Relaxed structures from a DFT study of the reaction O-SiH2(NEt2)* + H2O → O-SiH2(OH)* + HNEt2 (co-reactant's ligand exchange; following O-H* + SiH2(NEt2)2 → O-SiH2(NEt2)* + HNEt2; the grafted Si is bonded to one O of the surface) on α-cristobalite SiO2(101) with 4.9 single silanols per nm²

They can include metastable forms and reference structures, such as a clean host or a free molecule. Learned potentials proposed many of the starting structures, and made any amorphous part.

A slab (C4H27NO64Si33), relaxed in r2SCAN+rVV10 with the first 40 atoms held:
129
Lattice="12.8567 0 0 -2.0524 12.6918 0 0 0 25" pbc="T T F"
H 7.08 2.814 6
H 3.353 5.987 6
H -0.375 9.16 6
H 8.755 12.333 6
H 1.73 0.184 6.474
H 10.859 3.357 6.474
H 7.132 6.53 6.474
H 3.405 9.703 6.474
O 5.86 1.102 7.332
O 2.133 4.275 7.332
O 11.262 7.448 7.332
O 7.535 10.621 7.332
Si 6.589 2.542 7.355
Si 2.862 5.715 7.355
Si -0.866 8.888 7.355
Si 8.264 12.061 7.355
Si 2.254 0.295 7.843
O 9.267 0.518 7.774
Si 11.383 3.467 7.843
O 5.539 3.691 7.774
Si 7.656 6.64 7.843
O 1.812 6.864 7.774
Si 3.929 9.813 7.843
O 10.941 10.037 7.774
O 0 2.816 7.898
O 9.129 5.989 7.898
O 5.402 9.162 7.898
O 1.675 12.335 7.898
Si 5.232 0.017 8.345
O 2.383 1.84 8.29
Si 1.505 3.19 8.345
O 11.512 5.013 8.29
Si 10.634 6.363 8.345
O 7.785 8.186 8.29
Si 6.907 9.536 8.345
O 4.058 11.358 8.29
O 7.806 2.577 8.414
O 4.078 5.75 8.414
O 0.351 8.923 8.414
O 9.481 12.096 8.414
Si 9.107 1.722 8.849
O 10.408 2.677 8.863
Si 5.378 4.891 8.854
O 6.679 5.848 8.863
Si 1.649 8.065 8.853
O 2.953 9.019 8.865
Si 10.78 11.238 8.852
O -0.774 12.193 8.864
O 5.255 0.654 9.825
O 1.53 3.833 9.823
O 10.655 7.012 9.82
O 6.905 10.161 9.834
O 1.44 7.493 10.35
O 8.93 1.154 10.35
O 5.196 4.305 10.35
O 10.582 10.672 10.353
O 0.083 2.164 11.236
O 9.177 5.36 11.222
O 1.749 11.676 11.242
Si 4.583 0.404 11.264
Si 0.86 3.586 11.263
Si 9.973 6.772 11.256
O 5.464 8.531 11.314
Si 6.249 9.945 11.292
O 3.558 1.61 11.592
O -0.165 4.787 11.597
O 8.962 7.983 11.594
O 5.247 11.169 11.619
Si 9.403 1.384 11.881
Si 5.66 4.522 11.889
Si 1.922 7.685 11.885
Si 11.062 10.873 11.886
O 3.387 7.056 12.102
O -0.322 10.26 12.114
O 10.868 0.769 12.151
O 7.136 3.921 12.152
O 9.525 2.951 12.252
O 5.769 6.087 12.253
O 2.047 9.249 12.273
O -1.674 12.437 12.275
O 5.737 0.432 12.396
Si 12.419 1.133 12.379
O 2.019 3.604 12.393
Si 8.679 4.322 12.369
O 11.132 6.775 12.384
Si 4.92 7.455 12.407
O 7.43 9.975 12.401
Si 1.223 10.631 12.37
Si 3.338 2.733 12.74
Si -0.405 5.912 12.741
O 8.342 0.618 12.826
O 4.612 3.723 12.832
O 0.866 6.905 12.834
Si 8.742 9.095 12.754
O 10.017 10.088 12.838
Si 5.029 12.297 12.763
O -0.2 1.825 13.84
O 8.922 5.015 13.826
O 1.429 11.322 13.835
O 5.039 8.056 13.904
H 9.838 5.001 14.14
H 0.713 1.804 14.16
O 2.99 2 14.155
O -0.77 5.187 14.155
H 5.916 8.269 14.242
O 8.42 8.372 14.173
H 2.287 11.168 14.249
O 4.782 11.603 14.191
H 3.339 1.111 14.287
H -0.388 4.318 14.32
H 8.707 7.459 14.286
H 8.08 11.651 14.401
H 6.517 1.885 14.921
H 9.768 1.318 15.113
H 8.043 2.748 15.125
H 9.517 12.362 15.125
C 8.499 12.034 15.335
C 7.185 2.338 15.658
H 6.308 10.287 15.706
Si 5.456 11.492 15.705
C 9.747 0.513 15.861
H 6.656 3.175 16.118
H 8.543 11.214 16.053
N 8.365 0.181 16.204
H 4.293 11.351 16.609
C 7.607 1.325 16.718
H 10.231 0.916 16.761
H 6.719 0.946 17.232
H 8.219 1.821 17.481

A slab (C4H27NO64Si33), relaxed in r2SCAN+rVV10 with the first 40 atoms held:
129
Lattice="12.8567 0 0 -2.0524 12.6918 0 0 0 25" pbc="T T F"
H 7.08 2.814 6
H 3.353 5.987 6
H -0.375 9.16 6
H 8.755 12.333 6
H 1.73 0.184 6.474
H 10.859 3.357 6.474
H 7.132 6.53 6.474
H 3.405 9.703 6.474
O 5.86 1.102 7.332
O 2.133 4.275 7.332
O 11.262 7.448 7.332
O 7.535 10.621 7.332
Si 6.589 2.542 7.355
Si 2.862 5.715 7.355
Si -0.866 8.888 7.355
Si 8.264 12.061 7.355
Si 2.254 0.295 7.843
O 9.267 0.518 7.774
Si 11.383 3.467 7.843
O 5.539 3.691 7.774
Si 7.656 6.64 7.843
O 1.812 6.864 7.774
Si 3.929 9.813 7.843
O 10.941 10.037 7.774
O 0 2.816 7.898
O 9.129 5.989 7.898
O 5.402 9.162 7.898
O 1.675 12.335 7.898
Si 5.232 0.017 8.345
O 2.383 1.84 8.29
Si 1.505 3.19 8.345
O 11.512 5.013 8.29
Si 10.634 6.363 8.345
O 7.785 8.186 8.29
Si 6.907 9.536 8.345
O 4.058 11.358 8.29
O 7.806 2.577 8.414
O 4.078 5.75 8.414
O 0.351 8.923 8.414
O 9.481 12.096 8.414
Si 9.107 1.721 8.849
Si 10.775 11.238 8.85
O 10.408 2.678 8.863
Si 5.376 4.888 8.852
O 6.678 5.846 8.865
Si 1.652 8.068 8.861
O 2.956 9.02 8.862
O -0.775 12.189 8.865
O 5.281 0.656 9.821
O 1.531 3.828 9.826
O 10.664 7.005 9.823
O 6.896 10.17 9.831
O 8.932 1.15 10.35
O 5.181 4.273 10.335
O 10.527 10.67 10.34
O 1.477 7.541 10.383
Si 4.589 0.387 11.248
O 0.078 2.161 11.24
O 9.173 5.356 11.217
O 1.764 11.658 11.189
Si 0.869 3.575 11.269
Si 9.981 6.759 11.258
O 5.482 8.522 11.307
Si 6.261 9.941 11.295
O 3.554 1.589 11.553
O -0.139 4.79 11.609
O 8.974 7.973 11.594
O 5.253 11.15 11.662
Si 9.406 1.384 11.879
Si 5.648 4.482 11.871
Si 1.924 7.744 11.931
Si 11.049 10.859 11.86
O -0.334 10.231 11.999
O 7.131 3.898 12.124
O 10.867 0.76 12.152
O 9.535 2.953 12.242
O 5.744 6.052 12.21
O 3.393 7.135 12.2
O -1.676 12.421 12.256
O 5.732 0.421 12.394
Si 12.42 1.118 12.377
O 2.028 3.575 12.399
Si 8.67 4.311 12.356
O 11.133 6.755 12.394
Si 4.96 7.447 12.41
O 2.015 9.299 12.372
O 7.45 9.973 12.39
Si 1.175 10.685 12.356
Si 3.34 2.682 12.73
Si 8.752 9.089 12.748
O 8.334 0.636 12.826
O 4.612 3.681 12.827
Si -0.389 5.912 12.751
O 10.034 10.07 12.846
Si 5.032 12.306 12.77
O 0.863 6.93 12.85
O 1.254 11.519 13.737
O -0.192 1.797 13.841
O 8.886 5.005 13.818
O 5.23 8.012 13.905
H 3.202 0.937 14.097
O 3.019 1.89 14.118
H 0.722 1.766 14.159
H 9.789 4.964 14.16
O -0.728 5.184 14.17
H 6.15 8.164 14.16
O 8.397 8.352 14.159
O 4.839 11.634 14.226
H -0.378 4.296 14.303
H 8.71 7.447 14.27
H 1.844 11.25 14.528
H 3.565 9.333 14.748
H 1.971 9 15.382
C 2.939 9.446 15.632
Si 4.149 11.916 15.675
H 5.704 0.616 15.775
N 2.739 10.899 15.841
H 0 10.85 15.987
H 3.713 7.656 16.515
H 5.17 11.649 16.714
C 3.573 8.701 16.795
C 0.498 10.619 16.93
H 4.555 9.109 17.043
H 0.542 9.535 17.039
C 1.879 11.252 16.993
H 1.777 12.342 16.993
H 2.952 8.729 17.693
H -0.115 11.006 17.744
H 2.364 10.981 17.939

A slab (C4H27NO64Si33), relaxed in r2SCAN+rVV10 with the first 40 atoms held:
129
Lattice="12.8567 0 0 -2.0524 12.6918 0 0 0 25" pbc="T T F"
H 7.08 2.814 6
H 3.353 5.987 6
H -0.375 9.16 6
H 8.755 12.333 6
H 1.73 0.184 6.474
H 10.859 3.357 6.474
H 7.132 6.53 6.474
H 3.405 9.703 6.474
O 5.86 1.102 7.332
O 2.133 4.275 7.332
O 11.262 7.448 7.332
O 7.535 10.621 7.332
Si 6.589 2.542 7.355
Si 2.862 5.715 7.355
Si -0.866 8.888 7.355
Si 8.264 12.061 7.355
Si 2.254 0.295 7.843
O 9.267 0.518 7.774
Si 11.383 3.467 7.843
O 5.539 3.691 7.774
Si 7.656 6.64 7.843
O 1.812 6.864 7.774
Si 3.929 9.813 7.843
O 10.941 10.037 7.774
O 0 2.816 7.898
O 9.129 5.989 7.898
O 5.402 9.162 7.898
O 1.675 12.335 7.898
Si 5.232 0.017 8.345
O 2.383 1.84 8.29
Si 1.505 3.19 8.345
O 11.512 5.013 8.29
Si 10.634 6.363 8.345
O 7.785 8.186 8.29
Si 6.907 9.536 8.345
O 4.058 11.358 8.29
O 7.806 2.577 8.414
O 4.078 5.75 8.414
O 0.351 8.923 8.414
O 9.481 12.096 8.414
Si 10.775 11.237 8.848
Si 9.107 1.72 8.852
O 10.408 2.676 8.862
Si 5.379 4.893 8.852
O 6.681 5.848 8.863
Si 1.65 8.066 8.853
O 2.953 9.02 8.864
O -0.774 12.188 8.866
O 5.247 0.625 9.843
O 1.533 3.82 9.83
O 10.675 7.008 9.82
O 6.926 10.174 9.826
O 10.531 10.654 10.332
O 8.923 1.156 10.353
O 5.195 4.325 10.353
O 1.455 7.495 10.352
O 0.115 2.114 11.235
O 9.225 5.318 11.203
O 5.471 8.509 11.235
Si 4.612 0.38 11.306
Si 0.876 3.542 11.273
Si 10.002 6.738 11.254
Si 6.265 9.923 11.272
O 1.756 11.664 11.295
O 3.609 1.602 11.65
O -0.163 4.729 11.621
O 8.973 7.93 11.594
O 5.257 11.13 11.628
Si 9.413 1.36 11.884
Si 5.685 4.537 11.882
Si 1.93 7.681 11.889
Si 11.044 10.824 11.855
O -0.347 10.169 12.006
O 10.882 0.734 12.109
O 7.157 3.925 12.12
O 3.407 7.075 12.116
O 9.542 2.925 12.272
O 5.796 6.102 12.268
O 2.027 9.237 12.311
O -1.662 12.381 12.26
O 5.775 0.388 12.429
Si 12.432 1.079 12.367
O 2.033 3.566 12.403
Si 8.704 4.299 12.358
O 11.158 6.742 12.387
Si 4.947 7.471 12.369
O 7.43 9.91 12.393
Si 1.167 10.605 12.371
Si -0.384 5.873 12.747
Si 8.745 9.044 12.749
O 8.36 0.598 12.834
Si 3.377 2.747 12.771
O 4.641 3.753 12.836
O 0.892 6.861 12.822
O 10.014 10.046 12.831
Si 5.07 12.251 12.791
O -0.207 1.761 13.832
O 8.921 5.022 13.807
O 5.118 8.163 13.835
O 1.272 11.276 13.83
H 0.665 1.641 14.229
O 3.055 2.092 14.227
H 9.816 4.963 14.169
O -0.725 5.18 14.183
H 8.683 7.372 14.23
H 6.018 8.216 14.182
O 8.441 8.304 14.166
O 4.953 11.564 14.25
H -0.356 4.306 14.349
H 4.674 10.645 14.286
H 3.723 1.527 14.626
H -0.42 8.126 14.753
H 2.55 8.402 14.982
H 11.324 9.451 15.037
H -0.858 11.806 15.066
Si 0.491 11.233 15.29
C -0.782 8.821 15.522
H 1.475 7.158 15.63
C 2.134 7.984 15.902
N 0.302 9.696 15.978
H 10.57 7.469 16.242
H 1.331 12.069 16.178
H 2.959 7.573 16.486
C 11.416 8.031 16.642
C 1.4 9.053 16.702
H 2.103 9.838 16.998
H -0.756 7.31 17.091
H 11.047 8.697 17.424
H 1.018 8.622 17.634

A slab (C4H27NO64Si33), relaxed in r2SCAN+rVV10 with the first 40 atoms held:
129
Lattice="12.8567 0 0 -2.0524 12.6918 0 0 0 25" pbc="T T F"
H 7.08 2.814 6
H 3.353 5.987 6
H -0.375 9.16 6
H 8.755 12.333 6
H 1.73 0.184 6.474
H 10.859 3.357 6.474
H 7.132 6.53 6.474
H 3.405 9.703 6.474
O 5.86 1.102 7.332
O 2.133 4.275 7.332
O 11.262 7.448 7.332
O 7.535 10.621 7.332
Si 6.589 2.542 7.355
Si 2.862 5.715 7.355
Si -0.866 8.888 7.355
Si 8.264 12.061 7.355
Si 2.254 0.294 7.843
O 9.266 0.518 7.774
Si 11.383 3.467 7.843
O 5.539 3.691 7.774
Si 7.656 6.64 7.843
O 1.812 6.864 7.774
Si 3.929 9.813 7.843
O 10.942 10.037 7.774
O 0 2.816 7.898
O 9.129 5.989 7.898
O 5.402 9.162 7.898
O 1.675 12.335 7.898
Si 5.232 0.017 8.345
O 2.383 1.84 8.29
Si 1.505 3.19 8.345
O 11.512 5.013 8.29
Si 10.634 6.363 8.345
O 7.785 8.186 8.29
Si 6.907 9.536 8.345
O 4.058 11.358 8.29
O 7.806 2.577 8.414
O 4.078 5.75 8.414
O 0.351 8.923 8.414
O 9.48 12.096 8.414
Si 9.107 1.721 8.85
O 10.408 2.677 8.863
Si 5.376 4.889 8.853
O 6.678 5.846 8.865
Si 1.652 8.069 8.86
O 2.956 9.019 8.863
Si 10.776 11.238 8.851
O -0.775 12.189 8.865
O 5.281 0.654 9.822
O 1.532 3.826 9.827
O 10.662 7.004 9.824
O 6.903 10.165 9.832
O 5.18 4.286 10.341
O 10.534 10.67 10.342
O 8.929 1.151 10.351
O 1.468 7.542 10.379
Si 4.592 0.382 11.249
O 0.078 2.153 11.234
O 9.172 5.352 11.217
O 1.767 11.652 11.19
Si 0.869 3.567 11.269
Si 9.979 6.756 11.258
O 5.482 8.518 11.309
Si 6.262 9.938 11.293
O 3.556 1.583 11.556
O -0.144 4.778 11.612
O 8.972 7.969 11.598
O 5.255 11.152 11.639
Si 9.402 1.381 11.882
Si 5.644 4.489 11.879
Si 1.92 7.737 11.927
Si 11.051 10.858 11.864
O -0.331 10.232 12.011
O 7.127 3.902 12.128
O 10.864 0.759 12.15
O 9.527 2.949 12.249
O 5.741 6.057 12.235
O 3.387 7.121 12.181
O -1.677 12.419 12.262
O 5.734 0.413 12.396
Si 12.417 1.115 12.375
O 2.026 3.563 12.401
Si 8.667 4.31 12.358
O 11.132 6.748 12.393
Si 4.947 7.45 12.413
O 2.017 9.29 12.377
O 7.447 9.971 12.391
Si 1.182 10.679 12.359
Si 3.342 2.676 12.732
O 8.332 0.627 12.828
O 4.608 3.682 12.828
Si -0.392 5.904 12.75
O 0.861 6.92 12.844
Si 8.75 9.087 12.751
O 10.033 10.068 12.844
Si 5.033 12.293 12.763
O 1.274 11.507 13.745
O -0.199 1.802 13.837
O 8.883 5.008 13.819
O 5.177 8.034 13.908
H 3.202 0.926 14.092
O 3.032 1.882 14.122
H 0.712 1.764 14.161
H 9.786 4.967 14.163
O -0.723 5.181 14.175
H 6.088 8.203 14.181
O 8.399 8.355 14.164
O 4.848 11.591 14.201
H -0.387 4.286 14.298
H 8.7 7.446 14.276
H 1.892 11.233 14.508
H 0.956 9.062 14.958
H 3.51 9.169 15.067
H 1.734 7.653 15.669
Si 4.28 11.761 15.717
C 1.546 8.719 15.809
C 2.875 9.45 15.909
N 2.751 10.931 15.882
H 6.066 0.493 16.031
H 0.811 11.115 16.649
H 5.303 11.174 16.616
H 0.94 8.832 16.71
H 1.775 12.575 16.708
H 3.402 9.128 16.817
C 1.811 11.495 16.874
C 2.169 11.208 18.325
H 2.179 10.137 18.534
H 3.153 11.61 18.578
H 1.437 11.669 18.99

A slab (C4H27NO64Si33), relaxed in r2SCAN+rVV10 with the first 40 atoms held:
129
Lattice="12.8567 0 0 -2.0524 12.6918 0 0 0 27.5" pbc="T T F"
H 7.08 2.814 6
H 3.353 5.987 6
H -0.375 9.16 6
H 8.755 12.333 6
H 1.73 0.184 6.474
H 10.859 3.357 6.474
H 7.132 6.53 6.474
H 3.405 9.703 6.474
O 5.86 1.102 7.332
O 2.133 4.275 7.332
O 11.262 7.448 7.332
O 7.535 10.621 7.332
Si 6.589 2.542 7.355
Si 2.862 5.715 7.355
Si -0.866 8.888 7.355
Si 8.264 12.061 7.355
Si 2.254 0.294 7.843
O 9.266 0.518 7.774
Si 11.383 3.467 7.843
O 5.539 3.691 7.774
Si 7.656 6.64 7.843
O 1.812 6.864 7.774
Si 3.929 9.813 7.843
O 10.942 10.037 7.774
O 0 2.816 7.898
O 9.129 5.989 7.898
O 5.402 9.162 7.898
O 1.675 12.335 7.898
Si 5.232 0.017 8.345
O 2.383 1.84 8.29
Si 1.505 3.19 8.345
O 11.512 5.013 8.29
Si 10.634 6.363 8.345
O 7.785 8.186 8.29
Si 6.907 9.536 8.345
O 4.058 11.358 8.29
O 7.806 2.577 8.414
O 4.078 5.75 8.414
O 0.351 8.923 8.414
O 9.48 12.096 8.414
Si 9.107 1.721 8.849
O 10.408 2.677 8.863
Si 5.376 4.889 8.854
O 6.678 5.846 8.865
Si 1.651 8.068 8.86
O 2.957 9.018 8.863
Si 10.776 11.238 8.85
O -0.775 12.189 8.866
O 5.282 0.654 9.822
O 1.534 3.827 9.826
O 10.665 7.004 9.823
O 6.899 10.164 9.834
O 5.18 4.286 10.341
O 10.531 10.67 10.342
O 8.931 1.151 10.35
O 1.466 7.543 10.38
Si 4.595 0.379 11.249
O 0.083 2.151 11.234
O 9.173 5.351 11.214
O 1.774 11.647 11.19
Si 0.871 3.567 11.269
Si 9.981 6.755 11.257
O 5.485 8.514 11.314
Si 6.265 9.934 11.298
O 3.556 1.578 11.556
O -0.142 4.777 11.61
O 8.974 7.968 11.593
O 5.257 11.145 11.657
Si 9.406 1.383 11.88
Si 5.646 4.486 11.88
Si 1.919 7.735 11.927
Si 11.053 10.856 11.862
O -0.329 10.23 12.002
O 10.868 0.759 12.148
O 7.13 3.9 12.126
O 9.532 2.951 12.247
O 5.74 6.053 12.239
O 3.386 7.117 12.175
O -1.674 12.417 12.262
O 5.737 0.414 12.396
Si 12.422 1.114 12.375
O 2.029 3.565 12.399
Si 8.669 4.31 12.356
O 11.133 6.745 12.393
Si 4.945 7.446 12.414
O 2.018 9.286 12.381
O 7.453 9.966 12.394
Si 1.183 10.676 12.358
Si 3.343 2.674 12.731
O 8.336 0.631 12.826
O 4.612 3.675 12.828
Si -0.391 5.901 12.75
O 0.861 6.918 12.846
Si 8.756 9.082 12.75
O 10.038 10.064 12.844
Si 5.037 12.298 12.769
O 1.265 11.505 13.743
O -0.194 1.8 13.837
O 8.886 5.009 13.816
O 5.168 8.029 13.911
H 3.194 0.923 14.09
O 3.025 1.879 14.12
H 0.717 1.763 14.16
H 9.789 4.968 14.159
O -0.725 5.173 14.171
H 6.079 8.199 14.187
O 8.413 8.343 14.161
O 4.85 11.62 14.221
H -0.389 4.278 14.294
H 8.704 7.43 14.261
H 1.883 11.245 14.51
H 1.046 9.029 15.003
H 3.59 9.258 15.095
H 1.895 7.667 15.724
Si 4.227 11.897 15.701
H 5.916 0.631 15.874
C 1.656 8.723 15.854
C 2.947 9.52 15.937
N 2.746 10.991 15.888
H 0.8 11.092 16.654
H 5.251 11.469 16.681
H 1.691 12.598 16.687
H 1.052 8.817 16.758
H 3.493 9.239 16.847
C 1.781 11.524 16.872
C 2.151 11.28 18.327
H 2.214 10.215 18.554
H 3.113 11.735 18.575
H 1.396 11.715 18.983

A slab (C4H29NO65Si33), relaxed in r2SCAN+rVV10 with the first 40 atoms held:
132
Lattice="12.8567 0 0 -2.0524 12.6918 0 0 0 27.5" pbc="T T F"
H 7.08 2.814 6
H 3.353 5.987 6
H -0.375 9.16 6
H 8.755 12.333 6
H 1.73 0.184 6.474
H 10.859 3.357 6.474
H 7.132 6.53 6.474
H 3.405 9.703 6.474
O 5.86 1.102 7.332
O 2.133 4.275 7.332
O 11.262 7.448 7.332
O 7.535 10.621 7.332
Si 6.589 2.542 7.355
Si 2.862 5.715 7.355
Si -0.866 8.888 7.355
Si 8.264 12.061 7.355
Si 2.254 0.294 7.843
O 9.266 0.518 7.774
Si 11.383 3.467 7.843
O 5.539 3.691 7.774
Si 7.656 6.64 7.843
O 1.812 6.864 7.774
Si 3.929 9.813 7.843
O 10.942 10.037 7.774
O 0 2.816 7.898
O 9.129 5.989 7.898
O 5.402 9.162 7.898
O 1.675 12.335 7.898
Si 5.232 0.017 8.345
O 2.383 1.84 8.29
Si 1.505 3.19 8.345
O 11.512 5.013 8.29
Si 10.634 6.363 8.345
O 7.785 8.186 8.29
Si 6.907 9.536 8.345
O 4.058 11.358 8.29
O 7.806 2.577 8.414
O 4.078 5.75 8.414
O 0.351 8.923 8.414
O 9.48 12.096 8.414
Si 9.103 1.72 8.846
Si 5.382 4.893 8.84
O 10.409 2.671 8.865
O 6.679 5.853 8.863
Si 1.651 8.065 8.859
O 2.953 9.021 8.863
Si 10.774 11.237 8.85
O -0.773 12.186 8.867
O 5.234 0.627 9.843
O 1.56 3.797 9.842
O 10.688 7.016 9.817
O 6.913 10.186 9.825
O 8.876 1.15 10.337
O 5.225 4.274 10.32
O 10.52 10.664 10.337
O 1.481 7.502 10.367
O 9.285 5.304 11.201
Si 4.625 0.396 11.319
O 0.145 2.104 11.262
Si 0.916 3.522 11.294
Si 10.044 6.732 11.261
O 5.476 8.547 11.269
Si 6.29 9.944 11.29
O 1.807 11.667 11.362
O -0.11 4.725 11.625
O 9 7.907 11.619
O 3.622 1.61 11.687
O 5.295 11.151 11.689
Si 9.453 1.338 11.836
Si 5.76 4.532 11.822
Si 11.072 10.815 11.85
Si 1.97 7.673 11.905
O -0.311 10.171 11.931
O 10.905 0.661 11.952
O 7.221 3.899 12.083
O 5.877 6.106 12.13
O 3.449 7.062 12.126
O 9.618 2.898 12.227
Si 8.77 4.266 12.337
O 2.058 9.227 12.345
O -1.645 12.361 12.297
O 5.822 0.462 12.41
Si 12.42 1.053 12.362
O 2.068 3.547 12.44
O 11.209 6.738 12.384
Si 4.999 7.442 12.356
O 7.482 9.928 12.38
Si 1.177 10.586 12.403
O 8.424 0.609 12.847
Si 3.451 2.791 12.78
O 4.708 3.802 12.803
Si -0.34 5.86 12.757
O 0.937 6.85 12.846
Si 8.779 9.043 12.753
O 10.071 10.011 12.84
Si 5.098 12.313 12.791
O 12.524 1.727 13.824
O 8.976 4.95 13.804
O 5.226 7.991 13.865
O 1.116 11.21 13.889
H 9.879 4.914 14.15
H 6.142 8.135 14.142
O -0.698 5.142 14.176
O 8.412 8.33 14.172
O 3.337 2.202 14.304
H -0.367 4.245 14.306
H 8.75 7.438 14.312
O 4.874 11.669 14.256
H 0.238 1.215 14.462
H 1.841 11.069 14.577
H 4.182 2.058 14.74
H -0.298 12.332 14.793
H 2.133 1.08 15.049
H 1.451 8.743 15.031
H 3.919 9.324 15.152
O 1.448 0.425 15.275
H 5.624 0.692 15.666
Si 4.163 12.018 15.679
H 2.466 7.514 15.782
C 2.079 8.528 15.897
N 2.841 10.923 15.945
C 3.246 9.496 15.993
H 5.209 11.926 16.725
H 1.449 8.544 16.787
H 0.923 10.782 16.776
H 1.618 12.378 16.805
H 3.819 9.292 16.907
C 1.853 11.323 16.969
C 2.295 11.105 18.409
H 2.473 10.051 18.623
H 3.212 11.654 18.635
H 1.518 11.454 19.09

A slab (C4H29NO65Si33), relaxed in r2SCAN+rVV10 with the first 40 atoms held:
132
Lattice="12.8567 0 0 -2.0524 12.6918 0 0 0 27.5" pbc="T T F"
H 7.08 2.814 6
H 3.353 5.987 6
H -0.375 9.16 6
H 8.755 12.333 6
H 1.73 0.184 6.474
H 10.859 3.357 6.474
H 7.132 6.53 6.474
H 3.405 9.703 6.474
O 5.86 1.102 7.332
O 2.133 4.275 7.332
O 11.262 7.448 7.332
O 7.535 10.621 7.332
Si 6.589 2.542 7.355
Si 2.862 5.715 7.355
Si -0.866 8.888 7.355
Si 8.264 12.061 7.355
Si 2.254 0.294 7.843
O 9.266 0.518 7.774
Si 11.383 3.467 7.843
O 5.539 3.691 7.774
Si 7.656 6.64 7.843
O 1.812 6.864 7.774
Si 3.929 9.813 7.843
O 10.942 10.037 7.774
O 0 2.816 7.898
O 9.129 5.989 7.898
O 5.402 9.162 7.898
O 1.675 12.335 7.898
Si 5.232 0.017 8.345
O 2.383 1.84 8.29
Si 1.505 3.19 8.345
O 11.512 5.013 8.29
Si 10.634 6.363 8.345
O 7.785 8.186 8.29
Si 6.907 9.536 8.345
O 4.058 11.358 8.29
O 7.806 2.577 8.414
O 4.078 5.75 8.414
O 0.351 8.923 8.414
O 9.48 12.096 8.414
Si 9.103 1.721 8.844
Si 5.38 4.891 8.846
Si 10.775 11.238 8.849
O 10.409 2.671 8.865
O 6.678 5.851 8.863
Si 1.651 8.066 8.858
O 2.953 9.022 8.864
O -0.773 12.187 8.868
O 5.221 0.628 9.843
O 1.561 3.816 9.831
O 10.688 7.013 9.818
O 6.926 10.177 9.827
O 8.876 1.152 10.336
O 5.216 4.271 10.326
O 10.529 10.666 10.339
O 1.479 7.513 10.37
O 0.159 2.118 11.246
O 9.273 5.305 11.202
Si 4.629 0.403 11.329
Si 0.933 3.539 11.287
Si 10.039 6.729 11.261
O 5.491 8.531 11.273
Si 6.298 9.931 11.289
O 1.817 11.665 11.377
O -0.11 4.73 11.621
O 9.004 7.912 11.618
O 3.613 1.595 11.719
O 5.303 11.143 11.667
Si 9.455 1.344 11.832
Si 5.737 4.509 11.84
O 10.915 0.677 11.941
Si 1.97 7.676 11.908
Si 11.074 10.82 11.852
O -0.309 10.178 11.954
O 7.21 3.887 12.08
O 5.867 6.086 12.145
O 3.448 7.065 12.125
O 9.612 2.901 12.232
Si 12.432 1.064 12.331
Si 8.753 4.265 12.336
O -1.637 12.371 12.291
O 5.844 0.451 12.398
O 2.083 3.57 12.42
O 11.203 6.735 12.385
Si 5.002 7.428 12.36
O 2.059 9.229 12.362
O 7.484 9.925 12.387
Si 1.185 10.589 12.409
O 8.444 0.592 12.842
Si 3.437 2.769 12.835
O 4.695 3.782 12.824
Si -0.34 5.863 12.752
O 0.932 6.857 12.845
Si 8.784 9.043 12.756
O 10.07 10.023 12.843
Si 5.115 12.3 12.775
O 12.548 1.744 13.801
O 8.962 4.957 13.801
O 5.22 7.985 13.868
O 1.12 11.212 13.907
H 9.867 4.918 14.143
H 6.132 8.137 14.149
O -0.693 5.146 14.175
O 8.439 8.324 14.177
O 4.911 11.626 14.231
O 3.35 2.209 14.341
H -0.334 4.261 14.307
H 8.734 7.412 14.281
H 0.224 1.215 14.425
H 2.654 1.583 14.6
H 1.868 11.146 14.597
H -0.049 12.235 14.647
H 1.407 8.842 15.014
H 3.879 9.444 14.962
O 1.523 0.253 15.14
H 5.877 0.774 15.617
H 2.498 7.601 15.623
Si 4.257 12.057 15.661
C 2.107 8.602 15.815
C 3.272 9.577 15.856
N 2.873 11.01 15.925
H 1.545 -0.001 16.065
H 3.671 0.672 16.636
H 3.912 9.339 16.72
H 5.273 11.831 16.721
H 1.556 8.568 16.756
H 1.019 10.859 16.879
C 2.013 11.269 17.095
C 3.946 0.042 17.483
H 4.88 0.433 17.89
H 2.394 10.699 17.954
H 3.187 0.15 18.261
